Relaxed structures: amorphous C69H31 at 2.899 g/cm³

A learned potential made each cell by melting and quenching, and DFT then relaxed it at 0 K.

A cell of the glass, at a fixed density (C89H40), relaxed in r2SCAN+rVV10:
129
Lattice="8.5971 0 0 0 8.5971 0 0 0 8.5971" pbc="T T T"
C 3.46 4.058 0.041
C 5.262 1.044 0.098
C 2.207 1.952 0.172
C 8.459 4.856 0.428
C 4.878 8.219 0.443
C 6.803 0.89 0.521
C 8.306 3.371 0.543
C 5.918 3.814 0.589
C 6.013 5.304 0.561
C 2.313 4.671 0.687
C 3.408 8.397 0.693
C 0.983 2.622 1.005
C 4.522 3.445 1.018
C 7.064 8.1 1.128
C 3.026 1.18 1.234
C 4.483 1.9 1.237
H 3.581 6.375 1.208
C 1.563 6.953 1.437
C 7.004 3.26 1.453
H 8.561 5.133 1.475
H 5.977 5.705 1.539
C 3.033 7.238 1.573
C 5.674 7.861 1.649
C 6.83 1.829 1.735
C 0.766 1.832 2.048
C 2.092 4.757 2.039
H 5.426 6.897 2.046
H 4.389 5.246 2.117
C 8.142 8.47 2.079
C 0.986 8.103 2.185
C 1.836 0.861 2.265
C 4.347 4.185 2.317
C 1.214 5.756 2.294
C 8.036 1.35 2.448
C 5.461 1.62 2.372
H 6.911 5.091 2.509
H 7.935 6.514 2.643
C 5.386 0.197 2.757
H 2.771 2.85 2.767
C 2.985 3.905 2.799
C 6.832 4.05 2.771
H 0.203 3.793 2.971
C 3.279 7.588 2.985
C 0.201 6.201 3.248
H 2.202 0.929 3.274
C 5.408 3.865 3.324
C 7.755 0.295 3.429
C 4.131 8.5 3.408
C 5.305 2.418 3.628
H 4.747 6.455 3.582
C 0.938 7.459 3.584
C 8.001 3.935 3.691
H 1.454 2.265 3.79
H 6.484 7.427 3.821
C 6.406 8.497 3.787
H 3.005 4.258 3.933
H 2.429 6.029 3.904
C 2.326 7.103 3.977
H 6.223 2.183 4.164
H 1.478 3.865 4.297
C 8.227 5.301 4.273
C 0.201 8.454 4.365
H 0.874 0.681 4.473
C 3.789 0.738 4.501
C 4.183 2.001 4.486
C 1.215 2.881 4.626
C 5.03 4.622 4.575
H 7.29 5.725 4.594
C 4.974 6.105 4.567
H 6.065 0.234 4.746
H 7.877 1.962 4.714
C 8.338 2.932 4.778
H 5.941 6.473 4.848
C 3.734 4.247 5.148
H 0.221 5.217 5.146
H 1.734 5.174 5.136
C 2.715 7.433 5.342
H 6.134 1.566 5.536
C 3.537 2.833 5.505
H 6.465 3.39 5.466
H 7.219 7.642 5.504
C 2.988 0.274 5.629
C 5.829 4.202 5.733
C 4.014 6.598 5.661
C 8.193 8.079 5.656
C 2.065 2.56 5.767
H 8.101 3.32 5.752
H 0.901 0.923 5.909
H 6.471 5.029 6.041
C 1.985 5.441 6.141
H 8.038 0.407 6.182
C 1.882 1.142 6.223
C 3.456 5.27 6.202
H 5.658 7.798 6.151
C 1.779 6.866 6.341
H 8.394 6.213 6.416
C 0.312 7.149 6.53
C 6.171 1.394 6.591
C 4.711 7.55 6.619
H 0.172 4.577 6.718
C 3.907 0.171 6.824
H 6.633 0.451 6.77
C 4.108 2.617 6.928
C 1.729 3.276 7.01
C 5.056 3.801 6.965
C 1.209 4.636 7.05
C 4.813 1.327 7.228
C 6.9 2.473 7.281
H 0.85 2.708 7.348
H 6.884 4.313 7.511
C 4.214 4.873 7.506
H 7.234 5.63 7.468
C 2.371 7.081 7.68
C 1.787 0.848 7.75
C 6.18 3.569 7.77
H 6.786 7.518 7.788
C 2.911 2.935 7.866
H 3.173 6.423 7.868
C 2.859 8.428 7.907
C 8.02 2.45 7.985
C 5.005 7.159 7.983
C 0.198 7.487 8.019
C 0.472 0.297 8.126
C 5.023 5.861 8.244
C 8.06 1.098 8.367
C 1.184 5.191 8.446
C 7.327 5.725 8.56
C 1.299 6.694 8.592
C 7.468 7.205 8.578

A cell of the glass, at a fixed density (C89H40), relaxed in r2SCAN+rVV10:
129
Lattice="8.5971 0 0 0 8.5971 0 0 0 8.5971" pbc="T T T"
H 1.052 8.419 0.022
H 0.377 0.972 0.094
C 7.192 1.87 0.056
H 3.793 2.264 0.13
H 5.272 6.395 0.23
C 8.4 6.393 0.262
C 8.038 4.955 0.384
C 6.091 2.714 0.595
C 1.78 4.529 0.591
C 3.485 6.946 0.645
H 1.92 5.588 0.673
H 4.649 1.065 0.758
H 7.244 1.119 0.799
C 3.296 8.263 0.8
C 0.632 2.64 0.912
C 6.668 5.062 1.008
C 0.439 4.099 1.097
H 5.647 7.481 1.076
H 7.662 8.098 1.126
C 2.114 2.357 1.225
C 5.288 1.673 1.377
C 4.035 4.545 1.374
C 8.343 7.329 1.411
C 6.31 3.779 1.594
C 2.648 3.874 1.56
H 0.718 7.784 1.613
H 5.945 0.91 1.724
H 0.107 2.18 1.709
C 4.031 6.162 1.74
C 2.865 0.135 2.026
H 8.298 0.593 1.976
C 5.411 6.942 1.999
H 1.423 6.201 2.124
C 2.151 1.263 2.202
H 7.103 3.515 2.237
C 6.555 6.005 2.209
C 4.968 3.869 2.325
H 7.314 1.926 2.45
C 4.72 2.413 2.482
C 0.543 4.095 2.576
C 7.776 6.714 2.607
C 7.708 0.993 2.76
C 1.98 4.31 2.828
H 8.424 5.931 2.88
C 5.403 8.086 2.929
H 6.338 5.367 3.047
C 1.962 5.777 2.955
C 3.286 6.418 2.995
C 3.125 7.921 3.246
C 6.647 0.099 3.338
C 1.54 1.22 3.537
H 6.579 2.738 3.552
C 8.29 4.142 3.622
H 2.357 3.813 3.704
C 4.675 4.455 3.685
C 4.373 8.464 3.662
C 4.5 2.154 3.813
C 7.428 7.554 3.8
C 0.03 1.107 3.916
H 2.031 2.049 4.037
C 3.992 5.663 4.032
C 2.079 8.504 4.112
H 6.337 0.702 4.169
C 7.292 3.225 4.179
C 1.228 6.102 4.188
C 1.054 7.536 4.165
H 5.887 6.179 4.435
C 4.304 1.008 4.528
C 4.45 3.377 4.489
C 8.524 8.279 4.495
C 0.184 5.05 4.682
H 6.657 3.752 4.847
C 6.741 6.731 4.803
C 8.031 2.123 4.924
H 1.445 2.305 5.205
C 3.379 5.739 5.25
H 5.439 8.309 5.219
H 1.919 4.127 5.261
C 2.071 6.204 5.372
H 5.978 1.662 5.464
C 7.751 5.848 5.485
C 2.336 0.199 5.573
C 0.916 4.123 5.641
C 0.573 2.669 5.713
C 3.834 3.469 5.711
C 6.178 7.756 5.742
C 3.54 1.051 5.824
H 2.716 7.829 5.839
C 6.973 1.567 5.886
C 8.519 8.267 5.972
H 6.537 4.209 6.125
C 3.941 4.824 6.231
H 5.004 4.998 6.183
C 3.216 2.427 6.271
C 7.167 0.133 6.371
C 8.504 6.813 6.411
C 1.153 0.449 6.54
C 7.127 5 6.537
C 1.242 6.2 6.617
H 6.984 2.306 6.659
C 5.488 6.959 6.706
C 0.905 1.966 7.002
C 0.97 4.739 6.97
C 4.044 0.272 7.124
C 4.295 7.384 7.089
H 5.955 3.58 7.297
C 6.361 5.964 7.335
C 2.272 2.647 7.401
H 4.962 0.745 7.462
H 8.022 3.419 7.519
C 8.16 4.471 7.527
H 4.763 2.479 7.571
C 3.458 4.984 7.598
C 1.987 6.958 7.574
C 7.613 6.853 7.677
C 2.113 4.184 7.774
C 7.178 8.238 7.784
C 1.709 8.363 7.761
H 6.636 1.411 7.886
C 3.338 6.498 7.856
C 5.291 3.261 8.067
C 2.966 0.461 8.214
H 7.963 0.109 8.289
C 0.09 1.944 8.33
H 6.253 8.312 8.339
C 4.544 4.491 8.519
C 5.698 5.475 8.548
H 0.867 6.469 8.541
C 2.81 1.917 8.569

A cell of the glass, at a fixed density (C89H40), relaxed in r2SCAN+rVV10:
129
Lattice="8.5971 0 0 0 8.5971 0 0 0 8.5971" pbc="T T T"
C 7.236 0.248 0.035
C 5.394 3.529 0.125
C 1.184 1.904 0.225
H 2.176 5.794 0.343
H 0.595 5.193 0.409
C 6.59 7.532 0.368
H 0.229 1.531 0.516
H 2.786 3.662 0.453
C 6.061 2.252 0.601
C 0.695 4.14 0.772
C 6.793 5.242 0.804
C 7.594 6.494 0.806
C 4.674 0.32 0.987
H 7.618 0.638 0.958
H 7.023 2.553 0.997
H 8.346 3.791 1.105
C 4.665 6.469 1.216
H 3.656 0.201 1.301
H 3.076 1.886 1.328
H 7.284 4.463 1.338
C 5.447 7.689 1.33
H 1.894 8.191 1.282
H 3.836 4.337 1.361
C 2.015 1.73 1.469
C 4.865 4.111 1.465
C 5.61 5.392 1.636
C 5.438 1.367 1.701
H 2.508 4.324 1.821
H 1.458 6.534 1.8
H 0.559 0.434 1.925
H 8.152 2.191 1.941
C 1.627 0.364 1.988
C 1.489 4.067 1.988
H 2.97 5.61 1.999
H 2.989 7.315 2.019
H 8.315 7.933 2.041
C 3.588 6.448 2.177
C 8.103 6.893 2.168
H 7.507 0.644 2.526
C 1.553 2.651 2.517
C 6.444 0.653 2.659
C 5.091 3.397 2.744
C 0.864 6.39 2.687
C 5.876 7.897 2.737
C 0.179 2.308 2.795
C 4.858 1.995 2.921
H 6.177 3.442 2.862
C 6.208 5.568 3.001
C 1.046 4.968 3.122
C 6.961 6.861 3.105
H 6.935 4.777 3.156
C 1.953 8.583 3.419
H 0.116 4.597 3.535
C 4.042 6.48 3.582
C 2.517 2.629 3.705
C 4.648 7.817 3.715
C 3.412 0.188 3.765
C 6.036 1.455 3.801
C 3.695 1.643 3.764
C 8.17 2.631 3.937
C 3.079 3.962 3.922
C 1.506 7.183 3.861
C 4.537 4.055 3.964
C 2.255 4.985 4.03
C 5.111 5.441 3.979
C 6.878 2.507 4.24
H 7.475 8.385 4.329
C 2.791 6.317 4.411
C 7.503 7.305 4.43
C 1.321 0.813 4.53
H 3.214 0.009 4.794
C 1.673 2.237 4.876
H 7.672 4.853 4.938
C 0.441 7.28 5.015
C 5.534 0.86 5.1
C 0.389 2.9 5.092
C 5.215 7.999 5.111
C 4.346 1.811 5.165
C 4.914 3.255 5.207
H 0.541 3.94 5.28
C 5.76 5.646 5.298
C 0.6 0.143 5.421
C 6.359 3.232 5.364
C 6.383 7.006 5.361
H 0.86 5.299 5.483
C 6.861 4.604 5.612
H 6.27 1.035 5.857
C 3.386 6.435 5.886
H 3.311 4.018 6.01
C 0.767 6.176 6.098
C 4.145 7.718 6.139
H 3.462 8.559 6.143
C 2.289 2.374 6.209
C 3.43 1.707 6.317
H 6.51 2.688 6.29
C 4.334 3.992 6.318
C 4.671 5.456 6.284
C 8.47 2.268 6.351
C 0.026 0.926 6.527
H 1.609 4.29 6.555
H 7.504 8.029 6.619
C 7.017 7.083 6.661
H 2.06 8.555 6.812
C 2.221 6.384 6.877
C 7.421 4.614 7.051
C 8.164 6.002 7.052
H 6.472 1.589 7.193
C 1.93 3.488 7.196
C 8.163 3.234 7.424
C 1.978 7.734 7.506
C 4.676 7.772 7.528
C 5.29 5.76 7.632
C 3.941 1.775 7.657
C 4.304 3.327 7.709
C 6.002 7.076 7.666
C 8.41 0.156 7.765
C 4.815 0.609 8.126
C 6.204 1.19 8.145
H 1.575 1.265 8.057
H 7.485 2.77 8.09
C 3.019 4.024 8.078
C 6.266 4.703 8.125
C 2.841 5.6 8.111
C 0.662 7.752 8.078
C 0.875 3.24 8.201
H 3.086 1.703 8.279
H 2.697 7.947 8.294
C 4.168 6.353 8.395
C 0.005 6.518 8.371

A cell of the glass, at a fixed density (C89H40), relaxed in r2SCAN+rVV10:
129
Lattice="8.5971 0 0 0 8.5971 0 0 0 8.5971" pbc="T T T"
C 2.281 4.385 0.113
H 8.256 4.404 0.143
C 7.92 6.584 0.222
H 0.856 0.483 0.319
C 4.371 2.732 0.327
C 1.905 2.974 0.415
C 3.753 8.206 0.541
H 7.8 0.984 0.574
H 4.193 3.729 0.712
C 1.837 6.658 0.667
C 2.921 0.832 0.896
C 6.901 0.543 1.048
C 1.483 0.444 1.196
H 6.732 2.565 1.227
H 8.237 3.142 1.246
C 8.16 4.212 1.187
C 5.186 6.197 1.208
H 6.036 4.057 1.337
C 1.994 5.295 1.259
H 4.595 5.292 1.326
C 4.844 1.884 1.386
H 8.526 1.685 1.69
C 6.209 1.763 1.731
C 7.633 6.757 1.682
C 4.412 7.357 1.729
C 1.665 7.689 1.715
C 1.649 2.696 1.899
C 6.839 4.536 1.875
C 0.694 4.85 1.966
C 7.394 8.164 1.998
C 0.888 1.438 2.1
C 3.676 1.417 2.092
C 6.384 5.988 2.087
H 2.641 7.817 2.09
H 5.17 7.994 2.146
C 3.004 2.666 2.341
C 2.915 5.305 2.477
C 0.07 6.071 2.577
H 6.945 3.983 2.809
C 1.045 3.647 2.864
C 3.669 6.497 2.912
C 1.092 7.124 2.921
C 3.326 3.888 3.047
H 5.348 4.195 2.962
C 6.359 1.905 3.17
C 3.702 0.641 3.328
H 0.118 3.284 3.299
C 7.533 8.42 3.399
H 4.485 8.521 3.369
H 2.76 0.137 3.487
C 0.552 1.066 3.517
C 2.256 6.332 3.482
C 5.994 6.498 3.563
C 7.527 1.296 3.743
C 4.672 3.82 3.692
C 0.411 8.132 3.809
C 8.18 5.706 3.879
C 2.161 3.612 3.957
C 4.629 6.202 4.036
C 6.26 7.906 3.991
C 5.246 2.448 4.161
C 3.958 1.516 4.463
C 7.086 6.198 4.477
H 6.868 4.21 4.642
C 4.495 4.882 4.711
C 1.171 1.63 4.764
C 2.579 2.359 4.768
C 1.872 5.893 4.824
H 4.417 6.908 4.825
C 0.468 5.255 4.858
C 1.668 4.468 5.026
H 2.469 0.127 5.128
H 3.501 4.864 5.086
C 5.811 8.54 5.148
C 7.393 1.678 5.158
C 0.676 7.949 5.324
C 0.059 2.315 5.431
H 3.779 8.17 5.42
C 4.434 0.43 5.51
C 6.121 2.532 5.463
C 1.562 0.472 5.565
C 6.55 3.951 5.639
C 6.995 0.425 5.932
C 5.297 4.739 5.946
C 7.422 6.536 5.903
C 1.633 6.843 5.894
C 7.996 7.922 6.086
C 2.672 2.764 6.156
C 8.435 5.499 6.191
H 5.49 5.744 6.235
H 2.565 7.301 6.168
H 3.789 3.399 6.286
C 1.649 3.786 6.365
C 0.219 3.193 6.527
C 7.727 4.227 6.558
H 6.679 6.391 6.631
H 5.732 7.565 6.707
C 5.553 1.999 6.822
H 3.99 6.504 6.76
C 4.341 1.018 6.879
C 1.772 0.831 6.953
C 4.47 4.078 7.012
C 1.018 6.003 7.026
C 2.977 1.695 7.134
H 8.261 8.004 7.117
C 6.657 1.091 7.244
H 0.889 1.322 7.32
C 1.921 4.828 7.339
H 0.181 2.729 7.507
H 7.522 1.659 7.574
H 7.33 4.318 7.553
H 2.571 7.585 7.6
H 1.859 8.584 7.566
C 3.377 4.846 7.704
C 5.243 3.085 7.785
C 3.908 6.19 7.806
C 5.627 7.609 7.773
H 5.902 5.5 7.965
C 4.714 0.104 8.103
H 0.736 7.774 8.062
H 6.161 3.495 8.203
C 5.296 6.304 8.346
C 0.703 6.735 8.309
H 7.391 7.365 8.343
C 6.174 0.241 8.358
H 7.459 5.711 8.439
C 2.996 7.144 8.449
H 0.998 2.705 8.501
C 3.025 2.071 8.576

A cell of the glass, at a fixed density (C89H40), relaxed in r2SCAN+rVV10:
129
Lattice="8.5971 0 0 0 8.5971 0 0 0 8.5971" pbc="T T T"
H 0.05 1.57 0.324
C 7.513 8.455 0.27
C 1.356 0.087 0.402
H 6.82 2.201 0.393
H 4.526 0.202 0.537
C 3.545 0.595 0.46
C 1.09 1.522 0.563
C 5.942 1.605 0.58
H 5.966 4.133 0.688
C 0.04 3.739 0.79
C 6.675 6.005 0.752
C 0.438 6.49 0.813
H 8.191 2.788 0.865
C 2.889 6.807 0.872
C 0.182 7.964 0.884
C 3.581 2.046 1.023
C 6.492 0.372 1.248
C 4.027 4.657 1.208
C 5.478 6.638 1.239
C 2.613 8.26 1.18
C 4.978 2.388 1.388
C 5.242 3.881 1.45
H 1.794 5.071 1.456
C 1.674 6.144 1.548
C 7.848 5.976 1.621
C 4.092 6.115 1.56
C 5.541 7.916 1.593
H 3.26 4.277 1.84
C 1.287 1.974 1.92
H 0.132 8.222 1.928
C 8.169 4.47 1.964
C 2.68 2.187 2.252
H 4.753 8.218 2.251
H 5.093 2.11 2.414
C 7.2 3.445 2.591
H 0.432 4.529 2.629
C 6.821 0.809 2.666
C 7.552 2.134 2.664
C 5.929 4.071 2.7
C 2.456 8.429 2.664
H 4.179 0.904 2.832
H 1.415 0.037 2.872
C 0.363 2.067 2.913
H 1.897 4.094 2.929
C 3.832 6.308 3.046
C 1.533 6.502 3.002
C 7.744 6.745 2.961
C 3.145 1.029 3.068
H 5.843 0.99 3.069
C 2.605 3.347 3.254
H 3.532 3.841 3.385
H 7.036 6.091 3.426
C 2.733 7.185 3.506
C 7.249 8.201 3.512
C 0.41 6.684 3.676
C 5.623 4.798 3.755
H 5.776 6.885 3.818
H 8.095 0.02 4.042
H 4.973 1.758 3.958
C 4.468 5.622 3.977
H 8.276 4.88 4.137
H 4.415 8.44 4.053
C 0.664 2.346 4.225
H 6.587 2.138 4.264
H 4.386 3.699 4.38
H 2.059 5.108 4.418
C 3.004 1.402 4.482
C 2.086 2.628 4.51
C 6.186 7.605 4.482
H 1.283 0.464 4.876
C 4.4 1.79 4.87
C 2.688 7.543 5.034
C 4.932 8.214 4.96
C 6.328 4.659 5.051
C 7.785 4.898 5.094
C 2.298 0.359 5.249
C 0.381 7.006 5.155
C 6.853 2.303 5.276
C 4.541 3.142 5.252
C 8.327 2.547 5.364
H 0.158 8.04 5.365
C 2.029 5.304 5.471
C 4.343 5.891 5.459
C 5.929 3.393 5.721
C 6.597 6.888 5.717
C 3.994 7.299 5.702
H 7.124 0.312 5.75
C 5.078 0.841 5.755
C 7.906 6.219 5.806
C 1.682 6.712 5.753
C 8.466 3.928 5.924
C 5.72 5.705 5.923
C 6.489 1.121 6.03
C 2.164 3.112 5.95
C 3.325 5.042 6.147
C 3.566 3.582 6.217
C 1.258 4.3 6.207
H 0.055 0.704 6.448
C 0.2 1.767 6.527
H 6.507 7.562 6.56
C 2.26 0.76 6.67
H 4.566 0.843 6.69
C 1.622 2.047 6.818
H 7.956 3.887 6.882
H 6.638 1.278 7.077
C 5.709 3.643 7.212
C 3.927 7.544 7.236
C 5.749 5.191 7.307
C 8.004 5.989 7.277
C 1.666 7.013 7.264
H 8.196 2.115 7.356
C 4.233 3.305 7.523
C 3.215 0.215 7.628
C 1.43 4.828 7.649
C 2.906 5.193 7.619
H 4.936 7.545 7.641
C 1.71 8.407 7.609
H 6.484 3.221 7.822
H 4.906 5.55 7.855
C 0.66 6.125 7.932
C 6.901 5.666 8.015
C 2.96 6.591 7.953
H 7.741 0.624 8.154
H 5.515 1.365 8.216
C 1.724 2.503 8.208
H 7.022 7.721 8.262
C 3.163 2.843 8.499
C 1.018 3.77 8.491
C 3.583 4.241 8.469

A cell of the glass, at a fixed density (C89H40), relaxed in r2SCAN+rVV10:
129
Lattice="8.5971 0 0 0 8.5971 0 0 0 8.5971" pbc="T T T"
C 6.295 0.512 0.022
C 4.561 7.284 0.051
H 8.041 1.484 0.182
C 2.844 4.03 0.251
H 0.82 4.907 0.403
C 2.364 7.935 0.359
H 4.013 0.553 0.467
C 3.255 5.454 0.52
C 2.084 6.449 0.481
C 8.507 8.015 0.62
C 5.592 4.731 0.686
C 1.332 1.5 0.844
C 5.747 3.252 0.755
H 0.324 3.379 0.793
C 6.84 5.596 0.856
C 3.72 8.183 0.853
C 1.261 0.007 1.101
H 3.438 1.742 1.12
C 0.462 4.359 1.228
H 0.471 1.918 1.343
H 1.424 6.343 1.31
C 6.548 6.96 1.279
C 6.093 0.954 1.429
C 2.512 2.04 1.574
C 6.242 2.376 1.623
C 2.619 3.493 1.646
C 7.798 4.853 1.639
C 4.335 5.104 1.64
H 5.107 0.742 1.72
C 7.742 7.687 1.871
H 5.767 6.96 2.017
C 1.502 4.237 2.274
H 4.568 5.926 2.303
C 7.048 0.284 2.393
H 4.537 3.095 2.353
C 3.825 3.904 2.413
H 1.922 5.216 2.435
C 3.837 8.263 2.38
H 4.015 0.695 2.613
H 2.514 1.642 2.562
H 0.6 6.291 2.605
C 1.288 8.33 2.622
C 7.103 2.669 2.701
C 7.251 4.12 2.703
H 4.679 7.723 2.801
H 6.259 4.538 2.863
C 7.872 1.352 3.009
H 2.653 6.798 3.038
C 0.295 7.253 2.952
H 0.508 2.752 3.089
C 2.673 7.871 3.189
H 6.462 8.416 3.169
C 0.638 0.852 3.42
C 0.832 3.668 3.491
H 5.293 0.931 3.609
H 1.354 1.62 3.586
H 3.628 1.642 3.693
H 8.413 5.465 3.735
H 6.935 6.233 3.675
C 8.186 4.434 3.752
H 1.548 5.69 3.788
C 3.655 4.102 3.894
C 7.044 2 4.06
H 5.891 3.93 4.091
H 4.617 3.825 4.198
C 5.841 1.263 4.463
C 3.447 5.399 4.477
C 0.447 7.391 4.644
H 6.346 7.513 4.616
C 0.318 0.254 4.744
C 3.478 1.864 4.732
C 2.047 5.739 4.718
C 6.775 6.54 4.697
C 2.894 3.21 4.805
C 2.912 8.027 4.753
H 6.212 0.367 4.938
C 1.423 3.446 4.858
H 7.891 0.441 4.965
C 4.441 6.103 5.032
C 7.609 4.116 5.062
C 6.114 4.216 5.083
C 1.83 7.078 5.248
C 7.713 2.609 5.296
C 2.678 0.794 5.395
C 4.854 1.867 5.405
C 5.786 5.615 5.363
C 4.234 7.455 5.369
C 8.053 6.628 5.497
C 1.322 4.751 5.588
C 1.186 1.017 5.683
C 0.586 2.44 5.696
H 3.273 3.627 5.732
C 8.39 5.124 5.91
C 5.485 3.173 6.014
C 5.1 8.015 6.27
H 1.972 4.651 6.444
H 7.68 0.914 6.479
H 2.44 2.66 6.513
C 4.749 0.831 6.622
C 6.714 2.51 6.595
C 3.233 0.792 6.845
H 3.038 6.486 6.787
C 2.087 7.025 6.754
C 7.778 7.42 6.837
C 6.133 5.689 6.864
C 8.187 0.232 7.119
C 1.04 0.578 7.106
C 6.279 7.21 7.111
C 0.448 2.886 7.202
C 4.733 3.725 7.205
C 7.556 4.874 7.164
H 0.987 3.789 7.324
C 2.708 2.112 7.377
C 7.6 3.34 7.462
C 2.272 8.326 7.452
C 5.699 1.478 7.597
H 1.157 5.3 7.55
C 5.144 5.061 7.769
C 1.288 6.316 7.798
C 1.313 1.823 7.932
C 3.638 3.08 7.995
C 8.52 6.837 8.132
C 4.186 6.076 8.204
C 5.041 2.664 8.257
H 1.928 4.029 8.318
C 7.72 5.644 8.34
C 7.756 0.5 8.479
H 7.367 3.223 8.5
C 5.94 7.662 8.532
